Relaxed structures from a DFT study of ZnEt2 adsorbed on bare AlN(10-10)

They can include metastable forms and reference structures, such as a clean host or a free molecule. Learned potentials proposed many of the starting structures, and made any amorphous part.

A slab (Al88C4H10N88Zn), relaxed in r2SCAN+rVV10 with the first 88 atoms held:
191
Lattice="13.624 0 0 -4.8548 12.4616 0 0 0 33" pbc="T T F"
N 3.315 0.979 5
N 9.066 2.111 5
N 1.194 3.244 5
N 6.945 4.377 5
N -0.928 5.51 5
N 4.824 6.643 5
N 10.575 7.776 5
N 2.703 8.909 5
N 8.454 10.042 5
N 0.581 11.175 5
N 6.333 12.307 5
Al 12.464 1.041 5.201
Al 4.592 2.174 5.201
Al 10.343 3.307 5.201
Al 2.47 4.44 5.201
Al 8.222 5.573 5.201
Al 0.349 6.705 5.201
Al 6.101 7.838 5.201
Al -1.772 8.971 5.201
Al 3.979 10.104 5.201
Al -3.893 11.237 5.201
Al 1.858 12.37 5.201
N 0.442 0.414 5.84
Al 9.7 0.579 5.763
N 6.193 1.547 5.84
Al 1.828 1.712 5.763
N 11.944 2.68 5.84
Al 7.579 2.845 5.763
N 4.072 3.813 5.84
Al -0.294 3.978 5.763
N 9.823 4.946 5.84
Al 5.458 5.111 5.763
N 1.95 6.079 5.84
Al -2.415 6.244 5.763
N 7.702 7.212 5.84
Al 3.337 7.377 5.763
N -0.171 8.345 5.84
Al 9.088 8.509 5.763
N 5.581 9.477 5.84
Al 1.215 9.642 5.763
N -2.292 10.61 5.84
Al 6.967 10.775 5.763
N 3.459 11.743 5.84
Al -0.906 11.908 5.763
N 10.11 0.962 7.64
N 2.237 2.095 7.64
N 7.988 3.228 7.64
N 0.116 4.361 7.64
N 5.867 5.494 7.64
N -2.006 6.627 7.64
N 3.746 7.759 7.64
N 9.497 8.892 7.64
N 1.625 10.025 7.64
N 7.376 11.158 7.64
N -0.497 12.291 7.64
Al 5.735 1.119 7.68
Al 11.487 2.252 7.68
Al 3.614 3.384 7.68
Al 9.365 4.517 7.68
Al 1.493 5.65 7.68
Al 7.244 6.783 7.68
Al -0.628 7.916 7.68
Al 5.123 9.049 7.68
Al -2.75 10.182 7.68
Al 3.002 11.315 7.68
Al 8.753 12.447 7.68
N 7.236 0.398 8.535
Al 2.873 0.565 8.512
N 12.988 1.531 8.535
Al 8.625 1.698 8.512
N 5.115 2.664 8.535
Al 0.752 2.831 8.512
N 10.866 3.797 8.535
Al 6.503 3.964 8.512
N 2.994 4.929 8.535
Al -1.369 5.096 8.512
N 8.745 6.062 8.535
Al 4.382 6.229 8.512
N 0.872 7.195 8.535
Al 10.133 7.362 8.512
N 6.624 8.328 8.535
Al 2.261 8.495 8.512
N -1.249 9.461 8.535
Al 8.012 9.628 8.512
N 4.503 10.594 8.535
Al 0.14 10.761 8.512
N -3.37 11.727 8.535
Al 5.891 11.894 8.512
Al 6.809 0.003 10.346
N 3.296 0.968 10.326
Al 12.563 1.132 10.346
N 9.049 2.095 10.321
Al 4.685 2.267 10.349
N 1.166 3.237 10.332
Al 10.44 3.396 10.347
N 6.927 4.364 10.321
Al 2.56 4.525 10.341
N -0.942 5.495 10.322
Al 8.321 5.662 10.345
N 4.807 6.631 10.324
Al 0.438 6.789 10.334
N 10.567 7.75 10.33
Al 6.2 7.927 10.345
N 2.691 8.899 10.319
Al -1.68 9.057 10.34
N 8.444 10.023 10.324
Al 4.079 10.197 10.344
N 0.567 11.162 10.325
Al -3.794 11.325 10.348
N 6.32 12.289 10.322
N 0.424 0.391 11.219
Al 9.675 0.553 11.176
N 6.17 1.531 11.219
Al 1.792 1.692 11.181
N 11.922 2.655 11.21
Al 7.552 2.82 11.177
N 4.045 3.799 11.225
Al -0.345 3.961 11.216
N 9.798 4.924 11.21
Al 5.428 5.083 11.172
N 1.93 6.068 11.209
Al 11.189 6.194 11.209
N 7.683 7.192 11.218
Al 3.308 7.36 11.175
N -0.181 8.328 11.207
Al 9.066 8.476 11.177
N 5.563 9.458 11.216
Al 1.198 9.619 11.177
N -2.306 10.587 11.224
Al 6.943 10.747 11.176
N 3.439 11.725 11.216
Al -0.935 11.885 11.175
N 10.13 0.971 13.011
N 2.25 2.12 13.027
N 8.004 3.247 13.01
N 0.116 4.39 13.043
N 5.885 5.511 13.012
Al 1.517 5.646 13.035
N -1.98 6.63 13.03
N 3.758 7.78 13.011
Al -0.633 7.944 13.03
N 9.52 8.906 13.022
N 1.646 10.041 13.017
N 7.395 11.167 13.019
N -0.478 12.315 13.018
Al 0.009 0.009 13.095
Al 5.766 1.153 13.098
Al 11.511 2.292 13.085
Al 3.635 3.415 13.105
Al 9.416 4.533 13.088
Al 7.277 6.803 13.094
Al 5.155 9.074 13.086
Al -2.72 10.203 13.103
Al 3.033 11.351 13.089
Al 4.289 6.143 13.638
Al 10.043 7.258 13.647
Al 0.045 10.676 13.641
Al 2.772 0.479 13.656
Al 8.541 1.618 13.658
Al 0.639 2.748 13.659
Al 6.411 3.875 13.653
Al 2.216 8.454 13.743
Al 7.915 9.528 13.655
Al 5.792 11.799 13.652
N 10.882 3.802 13.839
N 0.892 7.219 13.822
N 7.257 0.42 13.86
N 12.996 1.538 13.852
N 5.127 2.685 13.865
Al -1.436 5.048 13.943
N 2.997 4.964 13.868
N 8.762 6.067 13.857
N 6.635 8.334 13.86
N -1.218 9.463 13.867
N 4.512 10.6 13.86
N -3.353 11.737 13.862
Zn 0.391 6.764 15.656
H 3.178 8.033 15.676
H 1.949 9.373 15.697
H 11.35 5.17 15.926
H -0.794 3.2 16.028
C -1.19 5.344 16.035
C 2.468 8.604 16.305
C -0.556 4.077 16.64
H 0.535 4.154 16.703
H -1.224 6.135 16.806
H 3.13 9.206 16.936
C 1.483 7.684 17.021
H -0.922 3.862 17.647
H 2.038 6.982 17.649
H 0.861 8.278 17.697

A slab (Al88C4H10N88Zn), relaxed in r2SCAN+rVV10 with the first 88 atoms held:
191
Lattice="13.624 0 0 -4.8548 12.4616 0 0 0 33" pbc="T T F"
N 3.315 0.979 5
N 9.066 2.111 5
N 1.194 3.244 5
N 6.945 4.377 5
N -0.928 5.51 5
N 4.824 6.643 5
N 10.575 7.776 5
N 2.703 8.909 5
N 8.454 10.042 5
N 0.581 11.175 5
N 6.333 12.307 5
Al 12.464 1.041 5.201
Al 4.592 2.174 5.201
Al 10.343 3.307 5.201
Al 2.47 4.44 5.201
Al 8.222 5.573 5.201
Al 0.349 6.705 5.201
Al 6.101 7.838 5.201
Al -1.772 8.971 5.201
Al 3.979 10.104 5.201
Al -3.893 11.237 5.201
Al 1.858 12.37 5.201
N 0.442 0.414 5.84
Al 9.7 0.579 5.763
N 6.193 1.547 5.84
Al 1.828 1.712 5.763
N 11.944 2.68 5.84
Al 7.579 2.845 5.763
N 4.072 3.813 5.84
Al -0.294 3.978 5.763
N 9.823 4.946 5.84
Al 5.458 5.111 5.763
N 1.95 6.079 5.84
Al -2.415 6.244 5.763
N 7.702 7.212 5.84
Al 3.337 7.377 5.763
N -0.171 8.345 5.84
Al 9.088 8.509 5.763
N 5.581 9.477 5.84
Al 1.215 9.642 5.763
N -2.292 10.61 5.84
Al 6.967 10.775 5.763
N 3.459 11.743 5.84
Al -0.906 11.908 5.763
N 10.11 0.962 7.64
N 2.237 2.095 7.64
N 7.988 3.228 7.64
N 0.116 4.361 7.64
N 5.867 5.494 7.64
N -2.006 6.627 7.64
N 3.746 7.759 7.64
N 9.497 8.892 7.64
N 1.625 10.025 7.64
N 7.376 11.158 7.64
N -0.497 12.291 7.64
Al 5.735 1.119 7.68
Al 11.487 2.252 7.68
Al 3.614 3.384 7.68
Al 9.365 4.517 7.68
Al 1.493 5.65 7.68
Al 7.244 6.783 7.68
Al -0.628 7.916 7.68
Al 5.123 9.049 7.68
Al -2.75 10.182 7.68
Al 3.002 11.315 7.68
Al 8.753 12.447 7.68
N 7.236 0.398 8.535
Al 2.873 0.565 8.512
N 12.988 1.531 8.535
Al 8.625 1.698 8.512
N 5.115 2.664 8.535
Al 0.752 2.831 8.512
N 10.866 3.797 8.535
Al 6.503 3.964 8.512
N 2.994 4.929 8.535
Al -1.369 5.096 8.512
N 8.745 6.062 8.535
Al 4.382 6.229 8.512
N 0.872 7.195 8.535
Al 10.133 7.362 8.512
N 6.624 8.328 8.535
Al 2.261 8.495 8.512
N -1.249 9.461 8.535
Al 8.012 9.628 8.512
N 4.503 10.594 8.535
Al 0.14 10.761 8.512
N -3.37 11.727 8.535
Al 5.891 11.894 8.512
N 3.308 0.952 10.332
Al 12.563 1.131 10.344
N 9.054 2.102 10.319
Al 4.684 2.259 10.342
N 1.184 3.225 10.326
Al 10.442 3.401 10.344
N 6.93 4.364 10.325
Al 2.57 4.528 10.35
N -0.94 5.491 10.322
Al 8.318 5.667 10.346
N 4.805 6.631 10.325
Al 0.447 6.796 10.347
N 10.558 7.759 10.321
Al 6.194 7.931 10.348
N 2.676 8.9 10.33
Al -1.676 9.061 10.346
N 8.436 10.028 10.321
Al 4.069 10.19 10.34
N 0.566 11.16 10.322
Al -3.794 11.327 10.345
N 6.315 12.296 10.324
Al 1.946 12.453 10.334
N 0.421 0.397 11.216
Al 9.672 0.564 11.175
N 6.182 1.529 11.21
Al 1.807 1.677 11.181
N 11.926 2.662 11.216
Al 7.56 2.821 11.176
N 4.057 3.789 11.226
Al -0.317 3.95 11.177
N 9.803 4.929 11.216
Al 5.428 5.087 11.175
N 1.932 6.057 11.221
Al 11.185 6.219 11.177
N 7.679 7.195 11.219
Al 3.302 7.355 11.178
N -0.194 8.319 11.211
Al 9.06 8.484 11.176
N 5.554 9.464 11.223
Al 1.164 9.624 11.21
N -2.317 10.589 11.208
Al 6.936 10.748 11.171
N 3.441 11.733 11.207
Al -0.925 11.858 11.215
N 10.12 0.985 13.013
Al 5.73 1.145 13.035
N 2.262 2.104 13.029
N 8.01 3.246 13.013
N 0.135 4.371 13.022
N 5.886 5.518 13.017
N -1.985 6.636 13.012
N 3.763 7.782 13.022
N 9.511 8.911 13.007
N 1.63 10.051 13.032
N 7.39 11.176 13.01
Al 3.028 11.309 13.03
N -0.469 12.289 13.041
Al 0.014 0.007 13.088
Al 11.518 2.278 13.086
Al 3.643 3.403 13.106
Al 9.396 4.555 13.087
Al 1.518 5.675 13.1
Al 7.276 6.818 13.098
Al -0.607 7.961 13.09
Al 5.146 9.08 13.104
Al -2.704 10.2 13.082
Al 6.409 3.88 13.639
Al 2.153 8.411 13.648
Al 5.796 11.808 13.639
Al 2.783 0.454 13.662
Al 8.578 1.661 13.741
Al 0.656 2.73 13.657
Al -1.469 5.002 13.653
Al 4.282 6.142 13.655
Al 10.049 7.283 13.657
Al 7.921 9.542 13.651
N 7.26 0.419 13.822
N -1.241 9.472 13.84
N -3.363 11.729 13.849
N 12.998 1.538 13.858
N 5.148 2.667 13.868
N 10.875 3.804 13.86
N 3.012 4.94 13.863
N 8.766 6.085 13.86
N 0.882 7.209 13.857
N 6.637 8.351 13.865
N 4.504 10.627 13.868
Al 0.086 10.698 13.944
H 9.503 1.322 15.699
H 8.251 2.639 15.677
Zn 1.939 12.416 15.66
H 0.063 9.923 15.973
C 0.359 10.983 16.029
H -1.742 11.558 16.007
C 8.773 1.893 16.307
H 4.189 0.416 16.498
C -0.833 11.795 16.571
H 1.13 10.899 16.816
H 9.418 2.515 16.936
C 7.79 0.974 17.027
H -1.053 11.579 17.619
H 8.34 0.312 17.701
H 7.126 1.574 17.654

A slab (Al88C4H10N88Zn), relaxed in r2SCAN+rVV10 with the first 88 atoms held:
191
Lattice="13.624 0 0 -4.8548 12.4616 0 0 0 33" pbc="T T F"
N 3.315 0.979 5
N 9.066 2.111 5
N 1.194 3.244 5
N 6.945 4.377 5
N -0.928 5.51 5
N 4.824 6.643 5
N 10.575 7.776 5
N 2.703 8.909 5
N 8.454 10.042 5
N 0.581 11.175 5
N 6.333 12.307 5
Al 12.464 1.041 5.201
Al 4.592 2.174 5.201
Al 10.343 3.307 5.201
Al 2.47 4.44 5.201
Al 8.222 5.573 5.201
Al 0.349 6.705 5.201
Al 6.101 7.838 5.201
Al -1.772 8.971 5.201
Al 3.979 10.104 5.201
Al -3.893 11.237 5.201
Al 1.858 12.37 5.201
N 0.442 0.414 5.84
Al 9.7 0.579 5.763
N 6.193 1.547 5.84
Al 1.828 1.712 5.763
N 11.944 2.68 5.84
Al 7.579 2.845 5.763
N 4.072 3.813 5.84
Al -0.294 3.978 5.763
N 9.823 4.946 5.84
Al 5.458 5.111 5.763
N 1.95 6.079 5.84
Al -2.415 6.244 5.763
N 7.702 7.212 5.84
Al 3.337 7.377 5.763
N -0.171 8.345 5.84
Al 9.088 8.509 5.763
N 5.581 9.477 5.84
Al 1.215 9.642 5.763
N -2.292 10.61 5.84
Al 6.967 10.775 5.763
N 3.459 11.743 5.84
Al -0.906 11.908 5.763
N 10.11 0.962 7.64
N 2.237 2.095 7.64
N 7.988 3.228 7.64
N 0.116 4.361 7.64
N 5.867 5.494 7.64
N -2.006 6.627 7.64
N 3.746 7.759 7.64
N 9.497 8.892 7.64
N 1.625 10.025 7.64
N 7.376 11.158 7.64
N -0.497 12.291 7.64
Al 5.735 1.119 7.68
Al 11.487 2.252 7.68
Al 3.614 3.384 7.68
Al 9.365 4.517 7.68
Al 1.493 5.65 7.68
Al 7.244 6.783 7.68
Al -0.628 7.916 7.68
Al 5.123 9.049 7.68
Al -2.75 10.182 7.68
Al 3.002 11.315 7.68
Al 8.753 12.447 7.68
N 7.236 0.398 8.535
Al 2.873 0.565 8.512
N 12.988 1.531 8.535
Al 8.625 1.698 8.512
N 5.115 2.664 8.535
Al 0.752 2.831 8.512
N 10.866 3.797 8.535
Al 6.503 3.964 8.512
N 2.994 4.929 8.535
Al -1.369 5.096 8.512
N 8.745 6.062 8.535
Al 4.382 6.229 8.512
N 0.872 7.195 8.535
Al 10.133 7.362 8.512
N 6.624 8.328 8.535
Al 2.261 8.495 8.512
N -1.249 9.461 8.535
Al 8.012 9.628 8.512
N 4.503 10.594 8.535
Al 0.14 10.761 8.512
N -3.37 11.727 8.535
Al 5.891 11.894 8.512
N 3.307 0.953 10.33
Al 12.563 1.13 10.345
N 9.055 2.102 10.319
Al 4.684 2.26 10.341
N 1.184 3.226 10.324
Al 10.443 3.4 10.344
N 6.93 4.364 10.325
Al 2.57 4.528 10.348
N -0.941 5.492 10.322
Al 8.318 5.667 10.346
N 4.804 6.633 10.326
Al 0.447 6.796 10.346
N 10.558 7.759 10.321
Al 6.194 7.932 10.349
N 2.675 8.902 10.332
Al -1.675 9.06 10.347
N 8.436 10.028 10.321
Al 4.069 10.19 10.341
N 0.567 11.16 10.322
Al -3.794 11.326 10.345
N 6.316 12.295 10.324
Al 1.947 12.453 10.334
N 0.423 0.395 11.218
Al 9.672 0.563 11.175
N 6.183 1.531 11.207
Al 1.806 1.679 11.177
N 11.926 2.661 11.216
Al 7.561 2.822 11.177
N 4.058 3.789 11.224
Al -0.318 3.95 11.176
N 9.803 4.928 11.216
Al 5.428 5.088 11.175
N 1.933 6.056 11.219
Al 11.184 6.218 11.176
N 7.679 7.196 11.22
Al 3.3 7.356 11.181
N -0.193 8.319 11.21
Al 9.061 8.484 11.177
N 5.554 9.464 11.225
Al 1.164 9.626 11.216
N -2.317 10.588 11.211
Al 6.937 10.748 11.172
N 3.439 11.733 11.209
Al -0.926 11.858 11.21
N 10.122 0.984 13.011
Al 5.731 1.147 13.03
N 2.26 2.108 13.023
N 8.01 3.245 13.016
N 0.135 4.369 13.019
N 5.885 5.518 13.018
N -1.986 6.635 13.01
N 3.759 7.785 13.027
N 9.513 8.912 13.01
N 1.625 10.054 13.042
N 7.394 11.176 13.012
Al 3.026 11.31 13.035
N -0.47 12.294 13.032
Al 0.017 0.006 13.094
Al 11.519 2.277 13.086
Al 3.643 3.405 13.103
Al 9.397 4.554 13.088
Al 1.518 5.673 13.095
Al 7.275 6.817 13.098
Al -0.604 7.956 13.085
Al 5.144 9.08 13.106
Al -2.699 10.198 13.088
Al 2.783 0.46 13.648
Al 6.409 3.88 13.641
Al 5.798 11.808 13.639
Al 8.581 1.658 13.742
Al 0.655 2.731 13.655
Al -1.468 5.002 13.652
Al 4.281 6.144 13.656
Al 10.05 7.282 13.657
Al 2.147 8.412 13.66
Al 7.92 9.539 13.653
N 7.257 0.423 13.823
N -1.233 9.466 13.84
N 12.999 1.537 13.86
N 5.147 2.667 13.867
N 10.876 3.803 13.86
N 3.011 4.94 13.861
N 8.766 6.084 13.86
N 0.881 7.201 13.851
N 6.636 8.35 13.865
N 4.506 10.628 13.869
Al 0.075 10.711 13.945
N -3.354 11.731 13.857
H 9.538 1.254 15.676
H 8.307 2.592 15.693
Zn 1.905 12.441 15.659
H 0.798 8.843 16.008
H -0.719 10.766 15.957
C 0.36 10.979 16.036
C 8.828 1.826 16.304
C 1.062 9.728 16.599
H 2.154 9.825 16.586
H 0.32 11.755 16.819
H 9.491 2.43 16.932
C 7.844 0.908 17.024
H 0.773 9.509 17.63
H 8.399 0.208 17.654
H 7.221 1.503 17.697

A slab (Al88C4H10N88Zn), relaxed in r2SCAN+rVV10 with the first 88 atoms held:
191
Lattice="13.624 0 0 -4.8548 12.4616 0 0 0 33" pbc="T T F"
N 3.315 0.979 5
N 9.066 2.111 5
N 1.194 3.244 5
N 6.945 4.377 5
N -0.928 5.51 5
N 4.824 6.643 5
N 10.575 7.776 5
N 2.703 8.909 5
N 8.454 10.042 5
N 0.581 11.175 5
N 6.333 12.307 5
Al 12.464 1.041 5.201
Al 4.592 2.174 5.201
Al 10.343 3.307 5.201
Al 2.47 4.44 5.201
Al 8.222 5.573 5.201
Al 0.349 6.705 5.201
Al 6.101 7.838 5.201
Al -1.772 8.971 5.201
Al 3.979 10.104 5.201
Al -3.893 11.237 5.201
Al 1.858 12.37 5.201
N 0.442 0.414 5.84
Al 9.7 0.579 5.763
N 6.193 1.547 5.84
Al 1.828 1.712 5.763
N 11.944 2.68 5.84
Al 7.579 2.845 5.763
N 4.072 3.813 5.84
Al -0.294 3.978 5.763
N 9.823 4.946 5.84
Al 5.458 5.111 5.763
N 1.95 6.079 5.84
Al -2.415 6.244 5.763
N 7.702 7.212 5.84
Al 3.337 7.377 5.763
N -0.171 8.345 5.84
Al 9.088 8.509 5.763
N 5.581 9.477 5.84
Al 1.215 9.642 5.763
N -2.292 10.61 5.84
Al 6.967 10.775 5.763
N 3.459 11.743 5.84
Al -0.906 11.908 5.763
N 10.11 0.962 7.64
N 2.237 2.095 7.64
N 7.988 3.228 7.64
N 0.116 4.361 7.64
N 5.867 5.494 7.64
N -2.006 6.627 7.64
N 3.746 7.759 7.64
N 9.497 8.892 7.64
N 1.625 10.025 7.64
N 7.376 11.158 7.64
N -0.497 12.291 7.64
Al 5.735 1.119 7.68
Al 11.487 2.252 7.68
Al 3.614 3.384 7.68
Al 9.365 4.517 7.68
Al 1.493 5.65 7.68
Al 7.244 6.783 7.68
Al -0.628 7.916 7.68
Al 5.123 9.049 7.68
Al -2.75 10.182 7.68
Al 3.002 11.315 7.68
Al 8.753 12.447 7.68
N 7.236 0.398 8.535
Al 2.873 0.565 8.512
N 12.988 1.531 8.535
Al 8.625 1.698 8.512
N 5.115 2.664 8.535
Al 0.752 2.831 8.512
N 10.866 3.797 8.535
Al 6.503 3.964 8.512
N 2.994 4.929 8.535
Al -1.369 5.096 8.512
N 8.745 6.062 8.535
Al 4.382 6.229 8.512
N 0.872 7.195 8.535
Al 10.133 7.362 8.512
N 6.624 8.328 8.535
Al 2.261 8.495 8.512
N -1.249 9.461 8.535
Al 8.012 9.628 8.512
N 4.503 10.594 8.535
Al 0.14 10.761 8.512
N -3.37 11.727 8.535
Al 5.891 11.894 8.512
N 3.302 0.967 10.318
Al 12.564 1.126 10.349
N 9.056 2.095 10.323
Al 4.689 2.265 10.342
N 1.178 3.226 10.325
Al 10.444 3.395 10.348
N 6.932 4.361 10.321
Al 2.564 4.53 10.344
N -0.945 5.498 10.324
Al 8.32 5.663 10.345
N 4.807 6.628 10.322
Al 0.442 6.799 10.348
N 10.552 7.768 10.329
Al 6.197 7.928 10.346
N 2.685 8.895 10.321
Al -1.683 9.064 10.348
N 8.44 10.028 10.319
Al 4.077 10.194 10.345
N 0.561 11.162 10.324
Al -3.802 11.323 10.341
N 6.325 12.285 10.329
Al 1.955 12.458 10.344
N 0.432 0.39 11.228
Al 9.677 0.548 11.176
N 6.177 1.53 11.211
Al 1.81 1.684 11.184
N 11.931 2.657 11.223
Al 7.556 2.818 11.174
N 4.051 3.796 11.21
Al -0.321 3.953 11.175
N 9.805 4.925 11.218
Al 5.43 5.083 11.172
N 1.926 6.06 11.217
Al 11.177 6.221 11.176
N 7.681 7.189 11.211
Al 3.305 7.348 11.174
N -0.197 8.331 11.223
Al 9.045 8.492 11.198
N 5.558 9.458 11.211
Al 1.185 9.617 11.173
N -2.318 10.601 11.227
Al 6.947 10.734 11.198
N 3.439 11.725 11.217
Al -0.938 11.892 11.183
N 10.135 0.977 13.019
N 2.26 2.115 13.01
N 8.01 3.241 13.018
N 0.134 4.382 13.017
N 5.885 5.499 13.007
N -1.99 6.65 13.019
N 3.753 7.776 13.008
N 9.495 8.927 13.031
N 1.641 10.043 13.014
N 7.411 11.154 13.031
N -0.479 12.312 13.008
Al 0.011 0.006 13.08
Al 5.77 1.143 13.078
Al 11.52 2.273 13.102
Al 3.644 3.422 13.08
Al 9.394 4.543 13.096
Al 1.522 5.681 13.097
Al 7.264 6.808 13.082
Al -0.608 7.948 13.102
Al 5.151 9.065 13.082
Al -2.73 10.208 13.08
Al 3.032 11.338 13.093
Al 0.659 2.743 13.642
Al 6.405 3.866 13.648
Al 10.026 7.28 13.642
Al 0.042 10.674 13.641
Al 5.802 11.792 13.642
Al 8.532 1.602 13.655
Al -1.468 5.011 13.656
Al 4.296 6.149 13.656
Al 2.16 8.404 13.653
Al 2.845 0.541 13.772
N 5.125 2.671 13.848
N 6.607 8.311 13.844
Al 7.902 9.525 13.826
N 7.251 0.409 13.858
N 13.016 1.535 13.87
N 10.885 3.809 13.86
N 3.015 4.95 13.858
N 8.757 6.078 13.851
N 0.879 7.212 13.863
N -1.246 9.489 13.87
N 4.52 10.603 13.851
N -3.326 11.769 13.907
H 4.006 0.378 15.546
H 2.761 1.706 15.549
H 8.899 9.204 15.525
H 7.648 10.544 15.526
Zn -3.657 11.456 15.935
C 8.513 10.098 16.061
C 3.322 0.982 16.174
H 4.027 1.642 16.692
C 2.403 0.119 17.022
H 7.169 8.842 17.262
C 7.963 9.583 17.392
H 1.817 0.762 17.686
H -1.846 11.95 17.679
H 8.761 9.126 17.979
H 7.564 10.41 17.981

A slab (Al88C4H10N88Zn), relaxed in r2SCAN+rVV10 with the first 88 atoms held:
191
Lattice="13.624 0 0 -4.8548 12.4616 0 0 0 33" pbc="T T F"
N 3.315 0.979 5
N 9.066 2.111 5
N 1.194 3.244 5
N 6.945 4.377 5
N -0.928 5.51 5
N 4.824 6.643 5
N 10.575 7.776 5
N 2.703 8.909 5
N 8.454 10.042 5
N 0.581 11.175 5
N 6.333 12.307 5
Al 12.464 1.041 5.201
Al 4.592 2.174 5.201
Al 10.343 3.307 5.201
Al 2.47 4.44 5.201
Al 8.222 5.573 5.201
Al 0.349 6.705 5.201
Al 6.101 7.838 5.201
Al -1.772 8.971 5.201
Al 3.979 10.104 5.201
Al -3.893 11.237 5.201
Al 1.858 12.37 5.201
N 0.442 0.414 5.84
Al 9.7 0.579 5.763
N 6.193 1.547 5.84
Al 1.828 1.712 5.763
N 11.944 2.68 5.84
Al 7.579 2.845 5.763
N 4.072 3.813 5.84
Al -0.294 3.978 5.763
N 9.823 4.946 5.84
Al 5.458 5.111 5.763
N 1.95 6.079 5.84
Al -2.415 6.244 5.763
N 7.702 7.212 5.84
Al 3.337 7.377 5.763
N -0.171 8.345 5.84
Al 9.088 8.509 5.763
N 5.581 9.477 5.84
Al 1.215 9.642 5.763
N -2.292 10.61 5.84
Al 6.967 10.775 5.763
N 3.459 11.743 5.84
Al -0.906 11.908 5.763
N 10.11 0.962 7.64
N 2.237 2.095 7.64
N 7.988 3.228 7.64
N 0.116 4.361 7.64
N 5.867 5.494 7.64
N -2.006 6.627 7.64
N 3.746 7.759 7.64
N 9.497 8.892 7.64
N 1.625 10.025 7.64
N 7.376 11.158 7.64
N -0.497 12.291 7.64
Al 5.735 1.119 7.68
Al 11.487 2.252 7.68
Al 3.614 3.384 7.68
Al 9.365 4.517 7.68
Al 1.493 5.65 7.68
Al 7.244 6.783 7.68
Al -0.628 7.916 7.68
Al 5.123 9.049 7.68
Al -2.75 10.182 7.68
Al 3.002 11.315 7.68
Al 8.753 12.447 7.68
N 7.236 0.398 8.535
Al 2.873 0.565 8.512
N 12.988 1.531 8.535
Al 8.625 1.698 8.512
N 5.115 2.664 8.535
Al 0.752 2.831 8.512
N 10.866 3.797 8.535
Al 6.503 3.964 8.512
N 2.994 4.929 8.535
Al -1.369 5.096 8.512
N 8.745 6.062 8.535
Al 4.382 6.229 8.512
N 0.872 7.195 8.535
Al 10.133 7.362 8.512
N 6.624 8.328 8.535
Al 2.261 8.495 8.512
N -1.249 9.461 8.535
Al 8.012 9.628 8.512
N 4.503 10.594 8.535
Al 0.14 10.761 8.512
N -3.37 11.727 8.535
Al 5.891 11.894 8.512
N 3.299 0.964 10.323
Al 12.558 1.132 10.349
N 9.056 2.1 10.325
Al 4.687 2.261 10.344
N 1.172 3.23 10.325
Al 10.442 3.406 10.349
N 6.927 4.364 10.324
Al 2.561 4.529 10.345
N -0.958 5.499 10.332
Al 8.32 5.658 10.329
N 4.809 6.631 10.322
Al 0.439 6.792 10.348
N 10.564 7.762 10.314
Al 6.193 7.935 10.332
N 2.693 8.89 10.329
Al -1.676 9.057 10.343
N 8.44 10.023 10.321
N 0.57 11.158 10.324
Al -3.802 11.324 10.343
N 6.32 12.287 10.329
Al 1.958 12.456 10.348
Al 4.079 10.191 10.351
N 0.417 0.394 11.219
Al 9.677 0.552 11.18
N 6.176 1.529 11.217
Al 1.794 1.683 11.175
N 11.92 2.664 11.225
Al 7.551 2.816 11.169
N 4.048 3.79 11.213
Al -0.328 3.957 11.182
N 9.794 4.939 11.229
Al 5.415 5.083 11.172
N 1.928 6.059 11.218
Al 11.172 6.244 11.217
N 7.692 7.197 11.177
Al 3.311 7.343 11.193
N -0.193 8.322 11.219
Al 9.086 8.487 11.196
N 5.567 9.453 11.229
Al 1.186 9.608 11.179
N -2.312 10.593 11.206
Al 6.95 10.741 11.19
N 3.445 11.724 11.222
Al -0.936 11.877 11.172
N 10.132 0.98 13.023
N 2.252 2.11 13.013
N 8.011 3.252 13.016
N 0.126 4.379 13.023
N 5.886 5.517 13.006
N -2.022 6.648 13.045
Al 7.258 6.835 12.964
N 3.775 7.766 13.04
N 9.514 8.891 12.995
N 1.652 10.042 13.018
N 7.401 11.16 13.039
N -0.473 12.31 13.01
Al 0.011 0.008 13.098
Al 5.763 1.139 13.092
Al 11.513 2.284 13.104
Al 3.629 3.412 13.086
Al 9.403 4.545 13.072
Al 1.521 5.673 13.095
Al -0.617 7.93 13.099
Al 5.162 9.065 13.105
Al -2.733 10.195 13.073
Al 3.037 11.336 13.1
Al 2.779 0.47 13.644
Al 6.391 3.862 13.616
Al 0.044 10.668 13.643
Al 8.53 1.608 13.654
Al 0.653 2.741 13.656
Al -1.472 5.022 13.664
Al 4.297 6.136 13.734
Al 2.163 8.399 13.656
Al 7.958 9.529 13.701
Al 5.802 11.801 13.662
N -1.234 9.482 13.837
N -3.35 11.738 13.847
N 7.254 0.413 13.858
N 13.001 1.544 13.864
N 5.12 2.674 13.852
N 10.87 3.82 13.874
N 3.004 4.936 13.854
N 8.729 6.091 13.857
N 0.884 7.207 13.857
N 6.664 8.312 13.865
N 4.527 10.601 13.869
Al 10.123 7.388 13.981
Zn 7.886 6.202 15.522
H 5.089 7.087 15.604
H -3.845 10.042 15.689
H 4.85 5.303 15.913
C 10.221 7.908 15.914
H 8.317 9.031 15.946
H -2.36 8.127 16.171
C 9.386 9.164 16.217
C 5.147 6.266 16.349
H 9.93 7.103 16.612
C 6.568 6.216 16.927
H 4.38 6.492 17.096
H 9.353 9.436 17.277
H 6.754 7.113 17.525
H 6.665 5.361 17.599
